Relaxed structures from a DFT study of these cases:
- the reaction Ge* + HCOOH(g) → Ge(HCOO)* + H* (on O) at a top Ge atom (originally bonded to 5 O) on bare rutile GeO2(110)
- a top Ge atom (originally bonded to 5 O) carrying 1 HCOO (the surface has 1 H on its O atoms) on bare rutile GeO2(110)

They can include metastable forms and reference structures, such as a clean host or a free molecule. Learned potentials proposed many of the starting structures, and made any amorphous part.

A slab (64 Ge and 128 O atoms), relaxed in r2SCAN+rVV10 with the first 96 atoms held:
192
Lattice="13.0533 0 0 -5.9274 10.9367 0 0 0 32.5" pbc="T T F"
O 6.525 0 6
O 9.047 1.367 6
O 11.57 2.734 6
O 1.039 4.101 6
O 3.561 5.469 6
O 6.084 6.836 6
O 8.606 8.203 6
O -1.925 9.57 6
Ge 7.786 0.684 7.066
Ge 10.309 2.051 7.066
Ge -0.222 3.418 7.066
Ge 2.3 4.785 7.066
Ge 4.822 6.152 7.066
Ge 7.345 7.519 7.066
Ge -3.186 8.886 7.066
Ge -0.664 10.253 7.066
O 11.24 0.332 7.162
O 4.332 1.034 7.163
O 0.709 1.699 7.162
O 6.855 2.402 7.163
O 3.231 3.066 7.162
O 9.377 3.769 7.163
O 5.753 4.434 7.162
O -1.154 5.136 7.163
O 8.276 5.801 7.162
O 1.369 6.503 7.163
O -2.255 7.168 7.162
O 3.891 7.87 7.163
O 0.267 8.535 7.162
O 6.414 9.237 7.163
O 2.79 9.902 7.162
O -4.117 10.604 7.163
Ge 13.052 0 7.459
Ge 2.521 1.367 7.459
Ge 5.043 2.734 7.459
Ge 7.566 4.101 7.459
Ge 10.088 5.468 7.459
Ge -0.443 6.835 7.459
Ge 2.079 8.203 7.459
Ge 4.602 9.57 7.459
O 6.525 0 8.44
O 9.047 1.367 8.44
O 11.569 2.734 8.44
O 1.038 4.101 8.44
O 3.561 5.468 8.44
O 6.083 6.835 8.44
O 8.606 8.202 8.44
O -1.925 9.569 8.44
O 13.051 0 9.256
O 2.52 1.367 9.256
O 5.043 2.734 9.256
O 7.565 4.101 9.256
O 10.087 5.468 9.256
O -0.444 6.836 9.256
O 2.079 8.203 9.256
O 4.601 9.57 9.256
Ge 6.524 0 10.282
Ge 9.046 1.367 10.282
Ge 11.569 2.734 10.282
Ge 1.038 4.101 10.282
Ge 3.56 5.468 10.282
Ge 6.083 6.835 10.282
Ge 8.605 8.202 10.282
Ge -1.926 9.569 10.282
O 4.682 0.388 10.39
O 10.889 0.978 10.391
O 7.204 1.756 10.39
O 0.358 2.345 10.391
O 9.727 3.123 10.39
O 2.88 3.713 10.391
O -0.804 4.49 10.39
O 5.403 5.08 10.391
O 1.718 5.857 10.39
O 7.925 6.447 10.391
O 4.241 7.224 10.39
O -2.606 7.814 10.391
O 6.763 8.591 10.39
O -0.083 9.181 10.391
O -3.768 9.958 10.39
O 2.439 10.548 10.391
Ge 1.259 0.683 10.512
Ge 3.781 2.051 10.512
Ge 6.304 3.418 10.512
Ge 8.826 4.785 10.512
Ge -1.705 6.152 10.512
Ge 0.818 7.519 10.512
Ge 3.34 8.886 10.512
Ge 5.862 10.253 10.512
O 13.051 0 11.677
O 2.52 1.367 11.677
O 5.043 2.734 11.677
O 7.565 4.101 11.677
O 10.087 5.468 11.677
O -0.444 6.835 11.677
O 2.079 8.202 11.677
O 4.601 9.569 11.677
O 6.524 0 12.25
O 9.046 1.368 12.25
O 11.569 2.735 12.25
O 1.038 4.102 12.25
O 3.56 5.469 12.25
O 6.083 6.836 12.25
O 8.605 8.203 12.25
O -1.926 9.57 12.25
Ge 7.785 0.684 13.413
Ge 10.308 2.051 13.413
Ge -0.223 3.418 13.413
Ge 2.299 4.785 13.413
Ge 4.822 6.152 13.413
Ge 7.344 7.519 13.413
Ge -3.187 8.886 13.413
Ge -0.665 10.253 13.413
O 11.209 0.389 13.534
O 4.362 0.979 13.536
O 0.678 1.756 13.534
O 6.884 2.346 13.536
O 3.2 3.123 13.534
O 9.407 3.713 13.536
O 5.723 4.49 13.534
O -1.124 5.08 13.536
O 8.245 5.857 13.534
O 1.398 6.447 13.536
O -2.286 7.224 13.534
O 3.921 7.815 13.536
O 0.236 8.591 13.534
O 6.443 9.182 13.536
O 2.759 9.958 13.534
O -4.088 10.549 13.536
Ge 13.051 0 13.645
Ge 2.52 1.367 13.645
Ge 5.042 2.735 13.645
Ge 7.565 4.102 13.645
Ge 10.087 5.469 13.645
Ge -0.444 6.836 13.645
Ge 2.079 8.203 13.645
Ge 4.601 9.57 13.645
O 6.524 0 14.67
O 9.047 1.367 14.67
O 11.569 2.734 14.67
O 1.038 4.101 14.67
O 3.56 5.468 14.67
O 6.083 6.835 14.67
O 8.605 8.202 14.67
O -1.926 9.569 14.67
O 13.05 0.001 15.486
O 2.519 1.369 15.486
O 5.042 2.736 15.486
O 7.564 4.103 15.486
O 10.086 5.47 15.486
O -0.445 6.837 15.486
O 2.078 8.204 15.486
O 4.6 9.571 15.486
Ge 6.523 0.001 16.465
Ge 9.046 1.368 16.465
Ge 11.568 2.735 16.465
Ge 1.037 4.102 16.465
Ge 3.56 5.469 16.465
Ge 6.082 6.836 16.465
Ge 8.604 8.203 16.465
Ge -1.926 9.57 16.465
O 4.712 0.332 16.761
O 10.857 1.036 16.764
O 7.234 1.7 16.761
O 0.326 2.403 16.764
O 9.757 3.067 16.761
O 2.849 3.771 16.764
O -0.774 4.434 16.761
O 5.371 5.137 16.764
O 1.748 5.801 16.761
O 7.893 6.504 16.764
O 4.271 7.168 16.761
O -2.638 7.871 16.764
O 6.793 8.535 16.761
O -0.115 9.239 16.764
O -3.738 9.902 16.761
O 2.407 10.606 16.764
Ge 1.257 0.684 16.86
Ge 3.78 2.051 16.86
Ge 6.302 3.418 16.86
Ge 8.825 4.785 16.86
Ge -1.706 6.152 16.86
Ge 0.816 7.519 16.86
Ge 3.339 8.886 16.86
Ge 5.861 10.254 16.86
O 13.05 0 17.926
O 2.519 1.367 17.926
O 5.042 2.734 17.926
O 7.564 4.1 17.926
O 10.087 5.468 17.926
O -0.445 6.835 17.926
O 2.078 8.202 17.927
O 4.601 9.569 17.926

A slab (1 C, 64 Ge, 2 H and 130 O atoms), relaxed in r2SCAN+rVV10 with the first 96 atoms held:
197
Lattice="13.0533 0 0 -5.9274 10.9367 0 0 0 32.5" pbc="T T F"
O 6.525 0 6
O 9.047 1.367 6
O 11.57 2.734 6
O 1.039 4.101 6
O 3.561 5.469 6
O 6.084 6.836 6
O 8.606 8.203 6
O -1.925 9.57 6
Ge 7.786 0.684 7.066
Ge 10.309 2.051 7.066
Ge -0.222 3.418 7.066
Ge 2.3 4.785 7.066
Ge 4.822 6.152 7.066
Ge 7.345 7.519 7.066
Ge -3.186 8.886 7.066
Ge -0.664 10.253 7.066
O 11.24 0.332 7.162
O 4.332 1.034 7.163
O 0.709 1.699 7.162
O 6.855 2.402 7.163
O 3.231 3.066 7.162
O 9.377 3.769 7.163
O 5.753 4.434 7.162
O -1.154 5.136 7.163
O 8.276 5.801 7.162
O 1.369 6.503 7.163
O -2.255 7.168 7.162
O 3.891 7.87 7.163
O 0.267 8.535 7.162
O 6.414 9.237 7.163
O 2.79 9.902 7.162
O -4.117 10.604 7.163
Ge 13.052 0 7.459
Ge 2.521 1.367 7.459
Ge 5.043 2.734 7.459
Ge 7.566 4.101 7.459
Ge 10.088 5.468 7.459
Ge -0.443 6.835 7.459
Ge 2.079 8.203 7.459
Ge 4.602 9.57 7.459
O 6.525 0 8.44
O 9.047 1.367 8.44
O 11.569 2.734 8.44
O 1.038 4.101 8.44
O 3.561 5.468 8.44
O 6.083 6.835 8.44
O 8.606 8.202 8.44
O -1.925 9.569 8.44
O 13.051 0 9.256
O 2.52 1.367 9.256
O 5.043 2.734 9.256
O 7.565 4.101 9.256
O 10.087 5.468 9.256
O -0.444 6.836 9.256
O 2.079 8.203 9.256
O 4.601 9.57 9.256
Ge 6.524 0 10.282
Ge 9.046 1.367 10.282
Ge 11.569 2.734 10.282
Ge 1.038 4.101 10.282
Ge 3.56 5.468 10.282
Ge 6.083 6.835 10.282
Ge 8.605 8.202 10.282
Ge -1.926 9.569 10.282
O 4.682 0.388 10.39
O 10.889 0.978 10.391
O 7.204 1.756 10.39
O 0.358 2.345 10.391
O 9.727 3.123 10.39
O 2.88 3.713 10.391
O -0.804 4.49 10.39
O 5.403 5.08 10.391
O 1.718 5.857 10.39
O 7.925 6.447 10.391
O 4.241 7.224 10.39
O -2.606 7.814 10.391
O 6.763 8.591 10.39
O -0.083 9.181 10.391
O -3.768 9.958 10.39
O 2.439 10.548 10.391
Ge 1.259 0.683 10.512
Ge 3.781 2.051 10.512
Ge 6.304 3.418 10.512
Ge 8.826 4.785 10.512
Ge -1.705 6.152 10.512
Ge 0.818 7.519 10.512
Ge 3.34 8.886 10.512
Ge 5.862 10.253 10.512
O 13.051 0 11.677
O 2.52 1.367 11.677
O 5.043 2.734 11.677
O 7.565 4.101 11.677
O 10.087 5.468 11.677
O -0.444 6.835 11.677
O 2.079 8.202 11.677
O 4.601 9.569 11.677
O 6.518 0.004 12.248
O 9.043 1.37 12.248
O 1.042 4.104 12.247
O -1.938 9.564 12.25
O 11.567 2.74 12.25
O 3.576 5.471 12.253
O 6.098 6.84 12.269
O 8.593 8.191 12.27
Ge 7.784 0.678 13.41
Ge 10.31 2.047 13.411
Ge -0.219 3.42 13.413
Ge 2.306 4.79 13.405
Ge 4.84 6.168 13.435
Ge -3.208 8.876 13.438
Ge -0.674 10.248 13.403
O 11.204 0.395 13.523
O 4.359 0.98 13.527
O 0.677 1.764 13.527
O 6.887 2.344 13.538
O 3.2 3.121 13.527
O 9.402 3.707 13.539
O 5.733 4.476 13.549
O -1.114 5.078 13.519
O 1.4 6.45 13.537
O -2.275 7.216 13.533
Ge 7.342 7.524 13.499
O 3.913 7.823 13.54
O 0.238 8.59 13.534
O 2.751 9.962 13.522
O -4.092 10.561 13.542
Ge -0.003 0.005 13.641
Ge 2.517 1.369 13.645
Ge 5.037 2.729 13.609
Ge 7.565 4.097 13.623
Ge -2.957 5.47 13.609
O 8.249 5.836 13.565
Ge -0.44 6.835 13.645
Ge 2.078 8.205 13.643
O 6.435 9.194 13.554
Ge 4.597 9.573 13.639
O 6.523 0.006 14.67
O 9.044 1.367 14.67
O 11.564 2.74 14.675
O 1.038 4.102 14.671
O 3.557 5.457 14.662
O 6.055 6.815 14.707
O -4.418 8.21 14.709
O -1.914 9.576 14.658
O -2.904 5.436 15.445
O -0.024 0.059 15.476
O 2.515 1.384 15.492
O 5.023 2.712 15.453
O 7.574 4.044 15.517
O -0.429 6.83 15.493
O 2.073 8.215 15.489
O 4.554 9.618 15.476
Ge -1.926 9.572 16.448
Ge 6.521 0.003 16.464
Ge 9.047 1.369 16.46
Ge 11.565 2.741 16.469
Ge 1.032 4.102 16.466
Ge 3.558 5.463 16.451
O 7.922 6.442 16.534
O 6.771 8.566 16.528
Ge 6.092 6.848 16.599
Ge 8.598 8.202 16.613
Ge 6.226 3.385 16.729
Ge 8.882 4.84 16.697
O 5.368 5.096 16.738
O 4.246 7.143 16.746
O -2.6 7.878 16.736
O -3.713 9.926 16.726
O 4.713 0.34 16.764
O 10.846 1.057 16.791
O 7.229 1.728 16.766
O 0.321 2.407 16.78
O 9.728 3.091 16.765
O 2.846 3.764 16.766
O -0.781 4.44 16.782
O 1.747 5.797 16.763
O -0.112 9.245 16.763
Ge 5.871 10.227 16.809
O 2.396 10.625 16.793
Ge 1.254 0.666 16.857
Ge 3.747 2.035 16.869
Ge -1.685 6.187 16.865
Ge 0.826 7.526 16.862
Ge 3.345 8.872 16.853
O 2.499 1.365 17.945
O 5.045 2.732 17.903
O 7.565 4.092 17.93
O 10.052 5.493 17.886
O -0.425 6.839 17.944
O 2.08 8.213 17.932
O 4.624 9.545 17.906
O 7.119 10.898 17.909
H 7.22 4.681 18.614
O 6.384 6.915 18.562
O 8.348 8.092 18.551
C 7.356 7.54 19.095
H 7.332 7.591 20.188

A slab (1 C, 64 Ge, 2 H and 130 O atoms), relaxed in r2SCAN+rVV10 with the first 96 atoms held:
197
Lattice="13.0533 0 0 -5.9274 10.9367 0 0 0 32.5" pbc="T T F"
O 6.525 0 6
O 9.047 1.367 6
O 11.57 2.734 6
O 1.039 4.101 6
O 3.561 5.469 6
O 6.084 6.836 6
O 8.606 8.203 6
O -1.925 9.57 6
Ge 7.786 0.684 7.066
Ge 10.309 2.051 7.066
Ge -0.222 3.418 7.066
Ge 2.3 4.785 7.066
Ge 4.822 6.152 7.066
Ge 7.345 7.519 7.066
Ge -3.186 8.886 7.066
Ge -0.664 10.253 7.066
O 11.24 0.332 7.162
O 4.332 1.034 7.163
O 0.709 1.699 7.162
O 6.855 2.402 7.163
O 3.231 3.066 7.162
O 9.377 3.769 7.163
O 5.753 4.434 7.162
O -1.154 5.136 7.163
O 8.276 5.801 7.162
O 1.369 6.503 7.163
O -2.255 7.168 7.162
O 3.891 7.87 7.163
O 0.267 8.535 7.162
O 6.414 9.237 7.163
O 2.79 9.902 7.162
O -4.117 10.604 7.163
Ge 13.052 0 7.459
Ge 2.521 1.367 7.459
Ge 5.043 2.734 7.459
Ge 7.566 4.101 7.459
Ge 10.088 5.468 7.459
Ge -0.443 6.835 7.459
Ge 2.079 8.203 7.459
Ge 4.602 9.57 7.459
O 6.525 0 8.44
O 9.047 1.367 8.44
O 11.569 2.734 8.44
O 1.038 4.101 8.44
O 3.561 5.468 8.44
O 6.083 6.835 8.44
O 8.606 8.202 8.44
O -1.925 9.569 8.44
O 13.051 0 9.256
O 2.52 1.367 9.256
O 5.043 2.734 9.256
O 7.565 4.101 9.256
O 10.087 5.468 9.256
O -0.444 6.836 9.256
O 2.079 8.203 9.256
O 4.601 9.57 9.256
Ge 6.524 0 10.282
Ge 9.046 1.367 10.282
Ge 11.569 2.734 10.282
Ge 1.038 4.101 10.282
Ge 3.56 5.468 10.282
Ge 6.083 6.835 10.282
Ge 8.605 8.202 10.282
Ge -1.926 9.569 10.282
O 4.682 0.388 10.39
O 10.889 0.978 10.391
O 7.204 1.756 10.39
O 0.358 2.345 10.391
O 9.727 3.123 10.39
O 2.88 3.713 10.391
O -0.804 4.49 10.39
O 5.403 5.08 10.391
O 1.718 5.857 10.39
O 7.925 6.447 10.391
O 4.241 7.224 10.39
O -2.606 7.814 10.391
O 6.763 8.591 10.39
O -0.083 9.181 10.391
O -3.768 9.958 10.39
O 2.439 10.548 10.391
Ge 1.259 0.683 10.512
Ge 3.781 2.051 10.512
Ge 6.304 3.418 10.512
Ge 8.826 4.785 10.512
Ge -1.705 6.152 10.512
Ge 0.818 7.519 10.512
Ge 3.34 8.886 10.512
Ge 5.862 10.253 10.512
O 13.051 0 11.677
O 2.52 1.367 11.677
O 5.043 2.734 11.677
O 7.565 4.101 11.677
O 10.087 5.468 11.677
O -0.444 6.835 11.677
O 2.079 8.202 11.677
O 4.601 9.569 11.677
O 6.52 0.003 12.248
O -1.48 2.736 12.247
O -1.932 9.573 12.248
O 9.045 1.373 12.251
O 1.054 4.104 12.252
O 3.577 5.472 12.269
O 6.07 6.822 12.27
O 8.593 8.195 12.25
Ge 7.788 0.68 13.409
Ge 10.313 2.052 13.413
Ge -0.215 3.423 13.403
Ge 2.319 4.801 13.437
Ge 7.322 7.507 13.438
Ge -3.197 8.88 13.404
Ge -0.666 10.246 13.409
O 11.209 0.397 13.527
O 4.366 0.978 13.538
O 0.678 1.753 13.528
O 6.879 2.339 13.54
O 9.417 3.71 13.518
O -1.123 5.082 13.534
O 8.257 5.847 13.534
Ge 4.819 6.157 13.503
O 1.39 6.456 13.537
O -2.284 7.223 13.536
O 0.228 8.595 13.523
O 6.44 9.193 13.54
O 2.754 9.965 13.524
O -4.09 10.548 13.526
Ge 13.048 0.001 13.645
Ge 2.515 1.361 13.609
Ge 5.041 2.731 13.624
O 3.21 3.107 13.551
Ge 7.574 4.102 13.608
O 5.728 4.468 13.566
Ge -2.962 5.467 13.645
Ge -0.444 6.837 13.642
O 3.913 7.828 13.552
Ge 2.075 8.205 13.638
Ge 4.601 9.573 13.641
O 6.521 0.002 14.669
O 9.04 1.373 14.676
O -1.483 2.734 14.671
O 1.031 4.09 14.659
O 3.533 5.448 14.707
O 6.115 6.843 14.709
O -4.436 8.209 14.659
O -1.926 9.579 14.673
O 7.631 4.063 15.445
O -0.004 0.012 15.493
O 2.506 1.336 15.455
O 5.049 2.68 15.522
O -2.949 5.458 15.493
O -0.45 6.844 15.488
O 2.032 8.248 15.474
O 4.583 9.629 15.475
Ge 1.038 4.093 16.447
Ge 8.607 8.199 16.448
Ge 9.048 1.369 16.47
Ge 11.567 2.73 16.465
O 5.401 5.071 16.525
O 4.253 7.2 16.514
Ge -1.927 9.57 16.465
Ge 0.604 10.928 16.454
Ge 3.572 5.476 16.611
Ge 6.076 6.829 16.618
Ge 3.7 2.024 16.73
Ge 6.363 3.478 16.694
O 2.843 3.725 16.72
O 1.722 5.773 16.739
O 7.934 6.504 16.733
O 6.822 8.554 16.731
O 4.715 0.359 16.792
O 10.856 1.035 16.78
O 7.208 1.715 16.788
O 0.328 2.392 16.764
O 9.754 3.069 16.784
O -0.773 4.425 16.765
O -2.632 7.874 16.762
Ge 3.355 8.852 16.807
O -0.123 9.252 16.788
O -3.734 9.905 16.767
O 2.402 10.62 16.786
Ge 1.229 0.664 16.869
Ge 8.851 4.816 16.866
Ge -1.692 6.155 16.861
Ge 0.827 7.497 16.85
Ge 5.862 10.23 16.857
O 2.529 1.359 17.906
O 5.003 2.819 17.919
O 7.537 4.116 17.886
O -2.944 5.47 17.945
O -0.439 6.845 17.932
O 2.104 8.177 17.903
O 4.599 9.528 17.909
O 7.106 10.933 17.945
O 3.822 5.594 18.545
O 5.828 6.699 18.545
H 5.26 2.355 18.723
C 4.818 6.164 19.082
H 4.804 6.19 20.175

A slab (1 C, 64 Ge, 2 H and 130 O atoms), relaxed in r2SCAN+rVV10 with the first 96 atoms held:
197
Lattice="13.0533 0 0 -5.9274 10.9367 0 0 0 32.5" pbc="T T F"
O 6.525 0 6
O 9.047 1.367 6
O 11.57 2.734 6
O 1.039 4.101 6
O 3.561 5.469 6
O 6.084 6.836 6
O 8.606 8.203 6
O -1.925 9.57 6
Ge 7.786 0.684 7.066
Ge 10.309 2.051 7.066
Ge -0.222 3.418 7.066
Ge 2.3 4.785 7.066
Ge 4.822 6.152 7.066
Ge 7.345 7.519 7.066
Ge -3.186 8.886 7.066
Ge -0.664 10.253 7.066
O 11.24 0.332 7.162
O 4.332 1.034 7.163
O 0.709 1.699 7.162
O 6.855 2.402 7.163
O 3.231 3.066 7.162
O 9.377 3.769 7.163
O 5.753 4.434 7.162
O -1.154 5.136 7.163
O 8.276 5.801 7.162
O 1.369 6.503 7.163
O -2.255 7.168 7.162
O 3.891 7.87 7.163
O 0.267 8.535 7.162
O 6.414 9.237 7.163
O 2.79 9.902 7.162
O -4.117 10.604 7.163
Ge 13.052 0 7.459
Ge 2.521 1.367 7.459
Ge 5.043 2.734 7.459
Ge 7.566 4.101 7.459
Ge 10.088 5.468 7.459
Ge -0.443 6.835 7.459
Ge 2.079 8.203 7.459
Ge 4.602 9.57 7.459
O 6.525 0 8.44
O 9.047 1.367 8.44
O 11.569 2.734 8.44
O 1.038 4.101 8.44
O 3.561 5.468 8.44
O 6.083 6.835 8.44
O 8.606 8.202 8.44
O -1.925 9.569 8.44
O 13.051 0 9.256
O 2.52 1.367 9.256
O 5.043 2.734 9.256
O 7.565 4.101 9.256
O 10.087 5.468 9.256
O -0.444 6.836 9.256
O 2.079 8.203 9.256
O 4.601 9.57 9.256
Ge 6.524 0 10.282
Ge 9.046 1.367 10.282
Ge 11.569 2.734 10.282
Ge 1.038 4.101 10.282
Ge 3.56 5.468 10.282
Ge 6.083 6.835 10.282
Ge 8.605 8.202 10.282
Ge -1.926 9.569 10.282
O 4.682 0.388 10.39
O 10.889 0.978 10.391
O 7.204 1.756 10.39
O 0.358 2.345 10.391
O 9.727 3.123 10.39
O 2.88 3.713 10.391
O -0.804 4.49 10.39
O 5.403 5.08 10.391
O 1.718 5.857 10.39
O 7.925 6.447 10.391
O 4.241 7.224 10.39
O -2.606 7.814 10.391
O 6.763 8.591 10.39
O -0.083 9.181 10.391
O -3.768 9.958 10.39
O 2.439 10.548 10.391
Ge 1.259 0.683 10.512
Ge 3.781 2.051 10.512
Ge 6.304 3.418 10.512
Ge 8.826 4.785 10.512
Ge -1.705 6.152 10.512
Ge 0.818 7.519 10.512
Ge 3.34 8.886 10.512
Ge 5.862 10.253 10.512
O 13.051 0 11.677
O 2.52 1.367 11.677
O 5.043 2.734 11.677
O 7.565 4.101 11.677
O 10.087 5.468 11.677
O -0.444 6.835 11.677
O 2.079 8.202 11.677
O 4.601 9.569 11.677
O 6.518 0 12.246
O -1.482 2.734 12.249
O 1.047 4.098 12.248
O 3.576 5.47 12.25
O 9.042 1.37 12.251
O 6.099 6.837 12.27
O 8.592 8.193 12.269
O -1.94 9.567 12.252
Ge 7.785 0.677 13.409
Ge 10.31 2.05 13.414
Ge -0.221 3.419 13.412
Ge 2.306 4.793 13.401
Ge 4.842 6.169 13.436
Ge -3.21 8.872 13.439
Ge -0.671 10.242 13.4
O 11.204 0.394 13.53
O 4.366 0.987 13.545
O 0.679 1.762 13.522
O 6.875 2.336 13.536
O 3.21 3.119 13.547
O 9.412 3.706 13.52
O -1.114 5.076 13.525
O 1.399 6.448 13.529
O -2.274 7.215 13.543
Ge 7.345 7.519 13.506
O 3.911 7.823 13.536
O 0.237 8.589 13.533
O 2.75 9.961 13.524
O -4.091 10.56 13.532
Ge 13.05 0.001 13.644
Ge 2.514 1.365 13.61
Ge 5.043 2.732 13.621
Ge 7.571 4.099 13.609
O 5.722 4.468 13.553
Ge -2.96 5.467 13.644
O 8.255 5.842 13.55
Ge -0.441 6.832 13.642
Ge 2.078 8.204 13.639
O 6.435 9.193 13.554
Ge 4.598 9.571 13.641
O 6.521 0.003 14.666
O 9.035 1.372 14.677
O -1.482 2.734 14.674
O 1.044 4.098 14.67
O 3.549 5.46 14.654
O 6.054 6.811 14.71
O -4.417 8.219 14.71
O -1.914 9.588 14.662
O 7.597 4.041 15.445
O -0.014 0.055 15.482
O 2.508 1.364 15.456
O 5.043 2.717 15.535
O -2.915 5.422 15.481
O -0.421 6.825 15.488
O 2.067 8.208 15.486
O 4.551 9.607 15.476
Ge 3.562 5.465 16.438
Ge 9.053 1.371 16.471
Ge 11.569 2.729 16.469
Ge 1.033 4.091 16.463
O 7.924 6.449 16.517
O 6.771 8.572 16.52
Ge -1.93 9.567 16.45
Ge 0.606 10.928 16.45
Ge 6.101 6.838 16.621
Ge 8.595 8.19 16.621
Ge 3.711 2.015 16.737
Ge 6.361 3.468 16.734
O 2.866 3.744 16.744
O 5.351 5.083 16.726
O 4.245 7.139 16.738
O -2.599 7.878 16.73
O -3.711 9.927 16.74
O 4.721 0.36 16.784
O 10.858 1.033 16.776
O 7.209 1.712 16.799
O 0.334 2.392 16.779
O 9.754 3.07 16.78
O -0.77 4.426 16.782
Ge 8.844 4.824 16.823
O 1.757 5.774 16.777
Ge 3.348 8.86 16.849
O -0.119 9.253 16.768
Ge 5.867 10.215 16.816
O 2.403 10.62 16.787
Ge 1.241 0.649 16.866
Ge -1.698 6.171 16.857
Ge 0.822 7.513 16.854
O 2.527 1.374 17.908
O 5.007 2.789 17.946
O 7.555 4.125 17.887
O -2.974 5.498 17.923
O -0.428 6.832 17.931
O 2.073 8.207 17.925
O 4.618 9.536 17.91
O 7.115 10.891 17.924
O 6.343 6.953 18.548
O 8.35 8.058 18.549
H 5.268 2.301 18.734
C 7.345 7.51 19.086
H 7.341 7.515 20.179
